Relaxed structures: P21/c Ba3As14(010) on R-3m B(11-20)

1 cell of Ba3As14(010) on 2 of B(11-20), with [100] along [2-201]; the film is strained by +3.5% and −1.3% in the plane and −0.2% along its normal. The learned potential PET-MAD placed the film on the substrate, for up to three pairs of terminations. DFT then relaxed up to 6 Å on each side of the interface, with the rest of the substrate held and the rest of the film rigid, and the same atoms of each slab alone.

The interface (56 As, 168 B and 12 Ba atoms), relaxed in r2SCAN+rVV10:
236
Lattice="0.2787 7.0191 0 -10.0747 0 0 0 0 60.48" pbc="T T F"
B -9.24 3.04 7.813
B -4.202 3.04 7.813
B -5.589 3.967 7.806
B -0.551 3.967 7.806
B -5.591 2.414 8.332
B -0.554 2.414 8.332
B -9.243 4.593 8.335
B -4.206 4.593 8.335
B -8.22 3.441 9.127
B -3.183 3.441 9.127
B -6.607 3.571 9.125
B -1.57 3.571 9.125
B -9.158 1.841 9.162
B -4.12 1.841 9.162
B -5.671 5.17 9.159
B -0.634 5.17 9.159
B -8.306 0.564 10.004
B -3.269 0.564 10.004
B -5.717 2.305 10.006
B -0.68 2.305 10.006
B -9.111 4.705 10.01
B -4.074 4.705 10.01
B -6.525 6.45 10.007
B -1.488 6.45 10.007
B -6.717 1.127 10.621
B -1.68 1.127 10.621
B -9.2 2.989 10.557
B -4.162 2.989 10.557
B -5.628 4.022 10.55
B -0.591 4.022 10.55
B -8.111 5.889 10.619
B -3.073 5.889 10.619
B -9.234 0.085 11.508
B -4.197 0.085 11.508
B -8.213 1.534 11.507
B -3.176 1.534 11.507
B -6.617 5.478 11.509
B -1.58 5.478 11.509
B -5.596 6.931 11.511
B -0.558 6.931 11.511
B -6.703 1.17 12.379
B -1.665 1.17 12.379
B -8.13 5.848 12.376
B -3.092 5.848 12.376
B -9.216 2.991 12.504
B -4.178 2.991 12.504
B -5.617 4.028 12.504
B -0.58 4.028 12.504
B -8.275 0.519 12.942
B -3.238 0.519 12.942
B -6.558 6.5 12.942
B -1.52 6.5 12.942
B -5.74 2.331 13.076
B -0.703 2.331 13.076
B -9.093 4.688 13.076
B -4.056 4.688 13.076
B -9.252 1.96 13.947
B -4.215 1.96 13.947
B -8.246 3.439 13.947
B -3.209 3.439 13.947
B -6.587 3.58 13.947
B -1.55 3.58 13.947
B -5.581 5.06 13.947
B -0.544 5.06 13.947
B -5.74 2.331 14.818
B -0.703 2.331 14.818
B -9.093 4.688 14.818
B -4.056 4.688 14.818
B -8.275 0.519 14.952
B -3.238 0.519 14.952
B -6.558 6.5 14.952
B -1.52 6.5 14.952
B -9.216 2.991 15.39
B -4.178 2.991 15.39
B -5.617 4.028 15.39
B -0.58 4.028 15.39
B -6.713 1.179 15.524
B -1.676 1.179 15.524
B -8.12 5.84 15.524
B -3.082 5.84 15.524
B -9.245 0.07 16.395
B -4.208 0.07 16.395
B -8.239 1.55 16.395
B -3.202 1.55 16.395
B -6.594 5.469 16.395
B -1.557 5.469 16.395
B -5.588 6.949 16.395
B -0.551 6.949 16.395
B -6.713 1.179 17.266
B -1.676 1.179 17.266
B -8.12 5.84 17.266
B -3.082 5.84 17.266
B -9.216 2.991 17.4
B -4.178 2.991 17.4
B -5.617 4.028 17.4
B -0.58 4.028 17.4
B -8.275 0.519 17.838
B -3.238 0.519 17.838
B -6.558 6.5 17.838
B -1.52 6.5 17.838
B -5.74 2.331 17.972
B -0.703 2.331 17.972
B -9.093 4.688 17.972
B -4.056 4.688 17.972
B -9.252 1.96 18.843
B -4.215 1.96 18.843
B -8.246 3.439 18.843
B -3.209 3.439 18.843
B -6.587 3.58 18.843
B -1.55 3.58 18.843
B -5.581 5.06 18.843
B -0.544 5.06 18.843
B -5.74 2.331 19.714
B -0.703 2.331 19.714
B -9.093 4.688 19.714
B -4.056 4.688 19.714
B -8.275 0.519 19.848
B -3.238 0.519 19.848
B -6.558 6.5 19.848
B -1.52 6.5 19.848
B -9.219 2.999 20.292
B -4.17 2.994 20.282
B -5.619 4.021 20.285
B -0.58 4.028 20.282
B -6.705 1.165 20.411
B -1.672 1.178 20.425
B -8.128 5.848 20.423
B -3.091 5.842 20.436
B -9.242 0.084 21.296
B -4.202 0.074 21.296
B -8.218 1.53 21.284
B -3.19 1.541 21.292
B -6.605 5.478 21.275
B -1.575 5.49 21.312
B -5.59 6.929 21.281
B -0.558 6.957 21.296
B -6.705 1.135 22.157
B -1.686 1.166 22.189
B -5.6 3.985 22.223
B -8.11 5.885 22.179
B -3.095 5.868 22.205
B -9.235 3.033 22.269
B -4.149 2.998 22.272
B -0.592 4.063 22.299
B -8.295 0.578 22.78
B -3.273 0.568 22.794
B -5.698 2.284 22.789
B -6.528 6.441 22.774
B -1.502 6.483 22.788
B -0.723 2.333 22.879
B -9.108 4.725 22.86
B -4.078 4.691 22.879
B -4.139 1.886 23.649
B -6.587 3.508 23.616
B -5.691 5.059 23.601
B -9.16 1.909 23.663
B -8.2 3.473 23.665
B -0.583 5.222 23.67
B -3.234 3.457 23.79
B -1.573 3.622 23.79
B -5.678 2.265 24.483
B -0.465 2.554 24.534
B -4.276 4.623 24.608
B -9.029 4.824 24.595
B -9.167 3.138 25.064
B -5.768 3.917 25.068
B -0.447 4.082 25.052
B -4.257 2.945 25.165
As -6.232 0.524 25.486
As -3.899 6.212 25.753
Ba -1.346 0.299 25.897
As -8.026 6.165 25.967
As -6.673 4.361 26.869
As -3.772 2.492 27.133
As -5.631 1.075 27.844
As -4.754 5.549 27.911
As -1.336 4.701 28.259
Ba -8.54 2.152 28.456
As -1.524 2.47 29.216
As -9.488 5.871 29.315
As -1.73 6.209 30.232
Ba -4.493 3.358 30.462
As -8.424 4.354 30.846
As -0.33 2.966 31.294
As -6.96 1.202 31.371
As -1.776 4.703 32.123
As -5.233 6.478 32.191
As -3.522 0.839 32.645
Ba -9.316 6.862 32.989
As -6.85 2.758 33.215
As -4.517 2.458 34.102
As -6.296 6.117 34.373
As 0.026 2.781 35.096
As -6.428 1.348 35.227
Ba -3.075 5.583 35.159
As 0.151 5.039 35.938
As -1.892 1.666 36.215
As -9.64 1.386 37.121
Ba -6.911 4.287 37.334
As -2.902 3.286 37.658
As -0.924 4.679 38.109
As -4.366 6.449 38.187
As -6.097 1.166 39.024
As -9.552 2.951 38.956
As -7.801 6.799 39.478
Ba -2.012 0.783 39.805
As -4.465 4.891 40.028
As -6.795 5.177 40.926
As -5.023 1.527 41.198
As -1.254 4.856 41.915
Ba -8.25 2.075 41.982
As -4.881 6.29 42.048
As -1.4 2.603 42.767
As -9.416 5.966 43.033
As -1.678 6.261 43.928
Ba -4.416 3.351 44.156
As -8.424 4.354 44.497
As -0.33 2.966 44.944
As -6.96 1.202 45.022
As -1.776 4.703 45.774
As -5.233 6.478 45.842
As -3.522 0.839 46.296
Ba -9.316 6.862 46.639
As -6.869 2.756 46.876
As -4.51 2.468 47.741
As -6.265 6.077 48.024
Ba -3.023 5.612 48.725
As -6.408 1.284 48.842
As -0.127 2.581 48.797
As 0.044 4.884 49.431
As -2.041 1.669 50.124
Ba -7.21 3.913 50.553
As -9.816 1.347 50.993
As -2.967 3.508 51.305
As -0.911 4.743 51.707
As -9.526 3.026 52.63

The strained slab of P21/c Ba3As14(010) alone (56 As and 12 Ba atoms), relaxed in r2SCAN+rVV10:
68
Lattice="0.2787 7.0191 0 -10.0747 0 0 0 0 43.2" pbc="T T F"
As -4.422 6.485 7.521
As -6.108 1.2 8.446
As -7.872 6.961 8.805
As -4.674 4.814 9.181
Ba -2.378 0.334 9.578
As -6.961 5.155 10.047
As -5.153 1.357 10.728
As -1.26 4.718 11.331
Ba -8.239 2.041 11.384
As -5.061 6.072 11.385
As -1.412 2.498 12.17
As -9.435 5.88 12.395
As -1.711 6.191 13.299
Ba -4.495 3.33 13.514
As -8.446 4.296 13.873
As -0.352 2.908 14.321
As -6.982 1.144 14.399
As -1.798 4.645 15.15
As -5.255 6.419 15.219
As -3.545 0.781 15.673
Ba -9.339 6.804 16.016
As -6.872 2.699 16.242
As -4.539 2.399 17.129
As -6.318 6.059 17.4
As 0.004 2.723 18.123
Ba -3.098 5.525 18.186
As -6.45 1.29 18.254
As 0.129 4.981 18.965
As -1.914 1.608 19.242
As -9.662 1.328 20.148
Ba -6.933 4.229 20.361
As -2.925 3.228 20.685
As -0.947 4.62 21.136
As -4.388 6.39 21.214
As -9.575 2.893 21.983
As -6.12 1.107 22.052
As -7.823 6.74 22.505
Ba -2.034 0.725 22.832
As -4.487 4.832 23.055
As -6.817 5.118 23.953
As -5.045 1.469 24.226
As -1.276 4.798 24.942
Ba -8.272 2.017 25.009
As -4.903 6.232 25.076
As -1.423 2.544 25.794
As -9.438 5.908 26.06
As -1.7 6.202 26.955
Ba -4.438 3.293 27.183
As -8.446 4.296 27.524
As -6.982 1.144 28.049
As -0.352 2.908 27.972
As -1.798 4.645 28.801
As -5.255 6.419 28.869
As -3.545 0.781 29.323
Ba -9.339 6.804 29.666
As -6.891 2.697 29.903
As -4.532 2.41 30.768
As -6.287 6.019 31.052
As -0.149 2.522 31.825
Ba -3.045 5.553 31.752
As -6.43 1.225 31.869
As 0.022 4.825 32.458
As -2.063 1.61 33.151
Ba -7.233 3.855 33.58
As -9.839 1.288 34.02
As -2.989 3.449 34.332
As -0.933 4.685 34.734
As -9.549 2.967 35.657
